Relaxed structures: P4mm BaTiO3(100) on Fd-3m Ge(100)

1 cell of BaTiO3(100) on 1 of Ge(100), with [001] along [011]; the film is strained by +0.6% and −0.9% in the plane and +0.8% along its normal. The learned potential PET-MAD placed the film on the substrate, for up to three pairs of terminations. DFT then relaxed up to 6 Å on each side of the interface, with the rest of the substrate held and the rest of the film rigid, and the same atoms of each slab alone.

The strained slab of P4mm BaTiO3(100) alone (5 Ba, 15 O and 5 Ti atoms), relaxed in r2SCAN+rVV10:
25
Lattice="4.0008 0 0 0 4.0008 0 0 0 32" pbc="T T F"
O 1.847 1.911 7.056
O 3.898 3.962 7.056
Ti 0.039 1.77 7.169
O 3.929 1.88 9.045
Ba 1.976 3.833 8.964
O 1.897 1.874 11.041
O 3.935 3.912 11.041
Ti 0.038 1.77 11.055
O 3.933 1.876 13.022
Ba 1.984 3.825 13.023
Ti 0.035 1.765 15.028
O 1.896 1.895 15.027
O 3.932 3.918 15.027
O 3.933 1.876 17.03
Ba 1.984 3.825 17.031
Ti 0.035 1.765 19.036
O 1.896 1.895 19.034
O 3.932 3.918 19.035
O 3.933 1.876 21.008
Ba 1.98 3.828 21.002
O 1.924 1.863 23.044
O 3.945 3.886 23.044
Ti 0 1.802 23.058
Ba 1.979 3.827 24.908
O 3.933 1.875 24.952

The interface (5 Ba, 16 Ge, 2 H, 15 O and 5 Ti atoms), relaxed in r2SCAN+rVV10:
43
Lattice="4.0008 0 0 0 4.0008 0 0 0 56" pbc="T T F"
H 1.194 2.016 7.083
H 2.812 2.007 7.088
Ge 0.005 2.009 8.028
Ge 0.003 0.008 9.405
Ge 2.004 0.005 10.814
Ge 2.001 2.005 12.235
Ge 0 2 13.652
Ge 0 0 15.066
Ge 2 0 16.481
Ge 2 2 17.895
Ge 0 2 19.31
Ge 0 0 20.724
Ge 2 0 22.139
Ge 2 2 23.553
Ge 3.998 2.001 24.975
Ge 0.035 0 26.399
Ge 2.038 0.003 27.853
Ge 1.135 2.003 29.052
Ba 3.527 0.009 31.013
O 1.697 1.992 30.975
O 1.613 3.97 32.946
Ti 1.537 2.05 32.962
O 3.652 1.991 32.956
O 1.628 1.985 34.949
Ba 3.579 0.024 34.952
O 3.669 1.981 36.938
Ti 1.516 2.084 36.939
O 1.647 3.946 36.937
Ba 3.576 0.033 38.942
O 1.627 1.982 38.941
O 3.669 1.981 40.946
Ti 1.516 2.084 40.947
O 1.647 3.946 40.945
Ba 3.576 0.033 42.95
O 1.627 1.982 42.949
O 3.671 1.98 44.931
Ti 1.516 2.087 44.914
O 1.632 3.943 44.931
O 1.631 1.978 46.922
Ba 3.579 0.029 47.002
Ti 1.518 2.091 48.803
O 3.715 1.948 48.925
O 1.662 3.898 48.924

The strained slab of P4mm BaTiO3(100) alone (5 Ba, 15 O and 5 Ti atoms), relaxed in r2SCAN+rVV10:
25
Lattice="4.0008 0 0 0 4.0008 0 0 0 32" pbc="T T F"
O 1.613 1.985 7.043
Ba 3.573 0.025 7.089
Ti 1.55 2.048 8.943
O 3.622 1.997 8.958
O 1.602 3.978 8.958
Ba 3.572 0.025 10.995
O 1.614 1.984 10.983
O 3.659 1.982 12.964
Ti 1.506 2.085 12.965
O 1.636 3.946 12.963
Ba 3.565 0.034 14.968
O 1.617 1.982 14.967
O 3.659 1.982 16.972
Ti 1.506 2.085 16.973
O 1.636 3.946 16.971
Ba 3.565 0.034 18.976
O 1.617 1.982 18.975
Ti 1.506 2.088 20.941
O 3.66 1.981 20.957
O 1.621 3.944 20.957
O 1.621 1.979 22.948
Ba 3.569 0.03 23.029
Ti 1.507 2.091 24.829
O 3.705 1.949 24.951
O 1.651 3.898 24.95
